Relaxed structures: P63mc BeO(11-20) on P-3m1 HfS2(0001)

4 cells of BeO(11-20) on 7 of HfS2(0001), with [1-102] along [5-4-10]; the film is strained by +3.1% and −4.8% in the plane and +0.4% along its normal. The learned potential PET-MAD placed the film on the substrate, for up to three pairs of terminations. DFT then relaxed up to 6 Å on each side of the interface, with the rest of the substrate held and the rest of the film rigid, and the same atoms of each slab alone.

The interface (96 Be, 28 Hf, 96 O and 56 S atoms), relaxed in r2SCAN+rVV10:
276
Lattice="-1.8149 9.4306 0 -7.2596 -6.287 0 0 0 51.2" pbc="T T F"
S -7.261 -2.104 6.626
S -3.632 -2.104 6.626
S -5.446 1.04 6.626
S -1.817 1.04 6.626
S -7.261 4.183 6.626
S -3.631 4.183 6.626
S -1.817 7.327 6.626
Hf -5.45 -3.157 8.062
Hf -7.265 -0.014 8.062
Hf -3.635 -0.014 8.062
Hf -5.45 3.13 8.062
Hf -1.82 3.13 8.062
Hf -3.635 6.273 8.062
Hf -1.82 9.417 8.062
S -7.263 -4.199 9.496
S -5.448 -1.055 9.496
S -1.818 -1.055 9.496
S -7.263 2.088 9.496
S -3.633 2.088 9.496
S -5.448 5.232 9.496
S -1.818 5.232 9.496
S -7.26 -2.096 12.507
S -3.63 -2.096 12.507
S -5.445 1.048 12.507
S -1.815 1.048 12.507
S -7.26 4.191 12.507
S -3.63 4.191 12.507
S -1.815 7.335 12.507
Hf -5.445 -3.143 13.943
Hf -7.26 0 13.943
Hf -3.63 0 13.943
Hf 0 0 13.943
Hf -5.445 3.143 13.943
Hf -1.815 3.144 13.943
Hf -3.63 6.287 13.943
S -7.26 -4.191 15.379
S -5.445 -1.048 15.379
S -1.815 -1.048 15.379
S -7.26 2.096 15.379
S -3.63 2.096 15.379
S -5.445 5.239 15.379
S -1.815 5.239 15.379
S -7.26 -2.096 18.392
S -3.63 -2.096 18.392
S -5.445 1.048 18.392
S -1.815 1.048 18.392
S -7.26 4.191 18.392
S -3.63 4.191 18.392
S -1.815 7.335 18.392
Hf -5.445 -3.143 19.828
Hf -7.26 0 19.828
Hf -3.63 0 19.828
Hf 0 0 19.828
Hf -5.445 3.143 19.828
Hf -1.815 3.144 19.828
Hf -3.63 6.287 19.828
S -7.26 -4.191 21.264
S -5.445 -1.048 21.264
S -1.815 -1.048 21.264
S -7.26 2.096 21.264
S -3.63 2.096 21.264
S -5.445 5.239 21.264
S -1.815 5.239 21.264
S -7.232 -2.072 24.25
S -3.59 -2.054 24.233
S -5.394 1.057 24.233
S -7.225 4.229 24.215
S -3.557 4.198 24.228
S -1.762 7.358 24.219
S -1.778 1.083 24.254
Hf -5.402 3.169 25.634
Hf -3.583 6.307 25.636
Hf -5.401 -3.11 25.667
Hf -7.214 0.028 25.675
Hf -3.584 0.024 25.698
Hf -9.027 3.171 25.655
Hf -1.767 3.164 25.717
S -5.393 5.254 27.049
S -7.197 -4.169 27.13
S -5.407 -1.023 27.121
S -1.749 -1.044 27.094
S -7.217 2.14 27.074
S -3.605 2.118 27.125
S -1.782 5.281 27.122
O -7.153 -1.704 29.834
O -3.413 -0.793 29.841
O -1.265 0.664 29.834
O -7.938 0.768 29.837
O -5.788 2.225 29.845
O -2.042 3.136 29.837
O -6.586 4.696 29.843
O -4.438 6.165 29.846
Be -7.773 -3.07 29.995
Be -3.761 -2.248 30.022
Be -8.304 -0.69 29.985
Be -1.881 -0.706 29.989
Be -6.415 0.863 30.021
Be -2.406 1.681 30.002
Be -6.935 3.239 30.009
Be -5.06 4.8 30.016
Be -5.405 -3.988 31.108
O -7.046 -3.918 31.138
O -4.867 -2.473 31.143
Be -6.202 -1.51 31.105
Be -4.04 -0.052 31.109
O -5.684 0.011 31.147
Be -0.304 0.849 31.102
Be -8.577 1.512 31.102
O -3.503 1.461 31.141
Be -4.835 2.423 31.111
O -8.042 3.027 31.137
O -4.322 3.945 31.14
Be -2.675 3.877 31.103
O -2.141 5.39 31.134
Be -3.474 6.354 31.107
O -2.963 7.875 31.132
Be -7.656 -3.202 32.516
Be -3.944 -2.287 32.522
O -7.132 -1.684 32.503
O -3.416 -0.769 32.505
Be -1.757 -0.843 32.515
Be -6.295 0.728 32.523
O -1.233 0.675 32.502
O -7.953 0.803 32.503
Be -2.581 1.644 32.519
O -5.77 2.247 32.506
Be -7.121 3.213 32.52
O -2.055 3.162 32.503
O -6.592 4.731 32.505
Be -4.932 4.658 32.521
Be -1.221 5.572 32.515
O -4.409 6.177 32.505
Be -5.386 -3.991 33.849
Be -6.216 -1.502 33.848
Be -4.023 -0.061 33.849
Be -0.317 0.856 33.847
Be -8.562 1.51 33.848
Be -4.854 2.427 33.849
Be -2.661 3.869 33.848
O -2.146 5.391 33.85
Be -3.492 6.358 33.848
O -2.958 7.873 33.85
O -7.041 -3.916 33.85
O -4.869 -2.469 33.852
O -5.68 0.012 33.853
O -3.507 1.461 33.851
O -8.045 3.032 33.851
O -4.318 3.942 33.852
Be -7.651 -3.202 35.199
Be -3.944 -2.286 35.199
O -7.137 -1.683 35.199
O -3.413 -0.773 35.199
Be -1.752 -0.844 35.199
Be -6.29 0.728 35.199
O -1.239 0.674 35.199
O -7.951 0.799 35.199
Be -2.583 1.644 35.199
O -5.776 2.246 35.199
Be -7.12 3.216 35.199
O -2.052 3.156 35.199
O -6.589 4.728 35.199
Be -4.928 4.657 35.199
Be -1.222 5.573 35.199
O -4.415 6.176 35.199
Be -5.382 -3.987 36.548
O -7.043 -3.917 36.548
O -4.868 -2.469 36.548
Be -6.213 -1.5 36.548
Be -4.021 -0.058 36.548
O -5.682 0.013 36.548
Be -0.314 0.858 36.548
Be -8.558 1.514 36.548
O -3.507 1.46 36.548
Be -4.852 2.43 36.548
O -8.044 3.032 36.548
O -4.321 3.942 36.548
Be -2.66 3.871 36.548
O -2.146 5.39 36.548
Be -3.491 6.359 36.548
O -2.96 7.872 36.548
Be -7.651 -3.202 37.897
Be -3.944 -2.286 37.897
O -7.137 -1.683 37.897
O -3.413 -0.773 37.897
Be -1.752 -0.844 37.897
Be -6.29 0.728 37.897
O -1.239 0.674 37.897
O -7.951 0.799 37.897
Be -2.583 1.644 37.897
O -5.776 2.246 37.897
Be -7.12 3.216 37.897
O -2.052 3.156 37.897
O -6.589 4.728 37.897
Be -4.928 4.657 37.897
Be -1.222 5.573 37.897
O -4.415 6.176 37.897
Be -5.382 -3.987 39.246
O -7.043 -3.917 39.246
O -4.868 -2.469 39.246
Be -6.213 -1.5 39.246
Be -4.021 -0.058 39.246
O -5.682 0.013 39.246
Be -0.314 0.858 39.246
Be -8.558 1.514 39.246
O -3.507 1.46 39.246
Be -4.852 2.43 39.246
O -8.044 3.032 39.246
O -4.321 3.942 39.246
Be -2.66 3.871 39.246
O -2.146 5.39 39.246
Be -3.491 6.359 39.246
O -2.96 7.872 39.246
Be -7.651 -3.202 40.595
Be -3.944 -2.286 40.595
O -7.137 -1.683 40.595
O -3.413 -0.773 40.595
Be -1.752 -0.844 40.595
Be -6.29 0.728 40.595
O -1.239 0.674 40.595
O -7.951 0.799 40.595
Be -2.583 1.644 40.595
O -5.776 2.246 40.595
Be -7.12 3.216 40.595
O -2.052 3.156 40.595
O -6.589 4.728 40.595
Be -4.928 4.657 40.595
Be -1.222 5.573 40.595
O -4.415 6.176 40.595
Be -5.388 -3.984 41.921
O -7.046 -3.913 41.937
O -4.863 -2.469 41.937
Be -6.209 -1.499 41.92
Be -4.027 -0.055 41.921
O -5.685 0.016 41.937
Be -0.311 0.859 41.92
Be -8.564 1.517 41.921
O -3.502 1.46 41.937
Be -4.848 2.43 41.92
O -8.039 3.032 41.937
O -4.323 3.946 41.937
Be -2.666 3.875 41.921
O -2.141 5.39 41.937
Be -3.487 6.36 41.92
O -2.962 7.875 41.937
Be -7.67 -3.197 43.33
Be -3.93 -2.293 43.329
O -7.132 -1.686 43.294
O -3.418 -0.772 43.295
Be -1.772 -0.839 43.33
Be -6.309 0.733 43.33
O -1.233 0.672 43.294
O -7.955 0.8 43.295
Be -2.568 1.637 43.329
O -5.771 2.243 43.294
Be -7.106 3.208 43.329
O -2.056 3.157 43.295
O -6.594 4.729 43.295
Be -4.948 4.662 43.33
Be -1.207 5.566 43.329
O -4.409 6.173 43.294
Be -7.382 -5.397 44.416
Be -5.517 -3.843 44.419
Be -6.021 -1.468 44.416
Be -4.156 0.086 44.419
Be -8.693 1.658 44.419
Be -4.659 2.462 44.416
Be -2.794 4.016 44.419
Be -3.298 6.391 44.416
O -7.041 -3.94 44.605
O -4.884 -2.486 44.605
O -5.68 -0.01 44.605
O -3.522 1.443 44.605
O -8.06 3.015 44.605
O -4.318 3.919 44.605
O -2.161 5.372 44.605
O -2.957 7.848 44.605

The strained slab of P63mc BeO(11-20) alone (96 Be and 96 O atoms), relaxed in r2SCAN+rVV10:
192
Lattice="-1.8149 9.4306 0 -7.2596 -6.287 0 0 0 28" pbc="T T F"
O -7.154 -1.698 6.609
O -3.405 -0.796 6.609
O -1.255 0.66 6.609
O -7.942 0.775 6.609
O -5.793 2.231 6.609
O -2.043 3.133 6.609
O -6.581 4.705 6.609
O -4.432 6.161 6.609
Be -7.78 -3.057 6.787
Be -3.753 -2.252 6.787
Be -8.29 -0.68 6.787
Be -1.882 -0.699 6.787
Be -6.419 0.873 6.787
Be -2.392 1.678 6.787
Be -6.929 3.25 6.787
Be -5.058 4.802 6.787
Be -5.399 -3.983 7.878
O -7.045 -3.914 7.916
O -4.86 -2.47 7.917
Be -6.197 -1.507 7.878
Be -4.038 -0.054 7.878
O -5.684 0.016 7.916
Be -0.299 0.851 7.878
Be -8.575 1.518 7.878
O -3.499 1.46 7.917
Be -4.836 2.423 7.878
O -8.036 3.031 7.917
O -4.323 3.945 7.916
Be -2.677 3.876 7.878
O -2.138 5.389 7.917
Be -3.475 6.352 7.878
O -2.962 7.875 7.916
Be -7.653 -3.2 9.296
Be -3.941 -2.286 9.296
O -7.129 -1.682 9.281
O -3.414 -0.768 9.281
Be -1.755 -0.843 9.296
Be -6.292 0.729 9.296
O -1.23 0.676 9.281
O -7.951 0.803 9.281
Be -2.58 1.643 9.296
O -5.767 2.247 9.281
Be -7.117 3.215 9.296
O -2.053 3.161 9.281
O -6.59 4.733 9.281
Be -4.931 4.658 9.296
Be -1.219 5.573 9.296
O -4.406 6.177 9.281
Be -5.382 -3.989 10.624
O -7.038 -3.915 10.628
O -4.866 -2.467 10.628
Be -6.212 -1.501 10.624
Be -4.021 -0.059 10.624
O -5.677 0.014 10.628
Be -0.314 0.857 10.624
Be -8.558 1.513 10.624
O -3.505 1.462 10.628
Be -4.851 2.429 10.624
O -8.042 3.034 10.628
O -4.316 3.944 10.628
Be -2.66 3.87 10.624
O -2.144 5.392 10.628
Be -3.49 6.358 10.624
O -2.954 7.873 10.628
Be -7.648 -3.201 11.973
Be -3.942 -2.285 11.973
O -7.135 -1.683 11.973
O -3.411 -0.772 11.974
Be -1.75 -0.843 11.973
Be -6.287 0.729 11.973
O -1.236 0.675 11.973
O -7.948 0.799 11.974
Be -2.581 1.644 11.973
O -5.774 2.247 11.973
Be -7.118 3.216 11.973
O -2.05 3.157 11.974
O -6.587 4.729 11.974
Be -4.926 4.658 11.973
Be -1.22 5.574 11.973
O -4.412 6.176 11.973
Be -5.38 -3.987 13.323
O -7.041 -3.916 13.323
O -4.866 -2.468 13.322
Be -6.211 -1.499 13.322
Be -4.019 -0.057 13.323
O -5.68 0.013 13.323
Be -0.312 0.859 13.322
Be -8.556 1.515 13.323
O -3.505 1.461 13.322
Be -4.849 2.43 13.322
O -8.042 3.033 13.322
O -4.318 3.943 13.323
Be -2.657 3.872 13.323
O -2.144 5.39 13.322
Be -3.488 6.36 13.322
O -2.957 7.872 13.323
Be -7.648 -3.201 14.672
Be -3.942 -2.285 14.672
O -7.135 -1.683 14.671
O -3.411 -0.772 14.672
Be -1.75 -0.843 14.672
Be -6.287 0.729 14.672
O -1.236 0.675 14.671
O -7.948 0.799 14.672
Be -2.581 1.644 14.672
O -5.774 2.247 14.671
Be -7.118 3.216 14.672
O -2.05 3.157 14.672
O -6.587 4.729 14.672
Be -4.926 4.658 14.672
Be -1.22 5.574 14.672
O -4.412 6.176 14.671
Be -5.38 -3.987 16.021
O -7.041 -3.916 16.021
O -4.866 -2.468 16.02
Be -6.211 -1.499 16.021
Be -4.019 -0.057 16.021
O -5.68 0.013 16.021
Be -0.312 0.859 16.021
Be -8.556 1.515 16.021
O -3.505 1.461 16.02
Be -4.849 2.43 16.021
O -8.042 3.033 16.02
O -4.318 3.943 16.021
Be -2.657 3.872 16.021
O -2.144 5.39 16.02
Be -3.488 6.36 16.021
O -2.957 7.872 16.021
Be -7.648 -3.201 17.37
Be -3.942 -2.285 17.37
O -7.135 -1.683 17.37
O -3.411 -0.772 17.37
Be -1.75 -0.843 17.37
Be -6.287 0.729 17.37
O -1.236 0.675 17.37
O -7.948 0.799 17.37
Be -2.581 1.644 17.37
O -5.774 2.247 17.37
Be -7.118 3.216 17.37
O -2.05 3.157 17.37
O -6.587 4.729 17.37
Be -4.926 4.658 17.37
Be -1.22 5.574 17.37
O -4.412 6.176 17.37
Be -5.386 -3.983 18.695
O -7.043 -3.912 18.711
O -4.861 -2.469 18.711
Be -6.207 -1.498 18.695
Be -4.025 -0.054 18.695
O -5.682 0.017 18.711
Be -0.308 0.859 18.695
Be -8.562 1.518 18.695
O -3.5 1.461 18.711
Be -4.845 2.431 18.695
O -8.037 3.033 18.711
O -4.321 3.946 18.711
Be -2.663 3.875 18.695
O -2.139 5.39 18.711
Be -3.484 6.36 18.695
O -2.96 7.876 18.711
Be -7.668 -3.196 20.104
Be -3.927 -2.292 20.104
O -7.129 -1.685 20.068
O -3.415 -0.771 20.07
Be -1.769 -0.838 20.104
Be -6.307 0.733 20.104
O -1.231 0.672 20.068
O -7.953 0.8 20.07
Be -2.566 1.637 20.104
O -5.768 2.244 20.068
Be -7.103 3.209 20.104
O -2.054 3.158 20.07
O -6.591 4.73 20.07
Be -4.946 4.663 20.104
Be -1.205 5.567 20.104
O -4.407 6.173 20.068
Be -7.38 -5.396 21.191
Be -5.514 -3.842 21.194
Be -6.018 -1.467 21.191
Be -4.153 0.087 21.194
Be -8.691 1.659 21.194
Be -4.657 2.462 21.191
Be -2.792 4.016 21.194
Be -3.296 6.392 21.191
O -7.038 -3.939 21.38
O -4.881 -2.486 21.38
O -5.677 -0.01 21.38
O -3.52 1.444 21.38
O -8.057 3.015 21.38
O -4.316 3.92 21.38
O -2.159 5.373 21.38
O -2.955 7.849 21.38
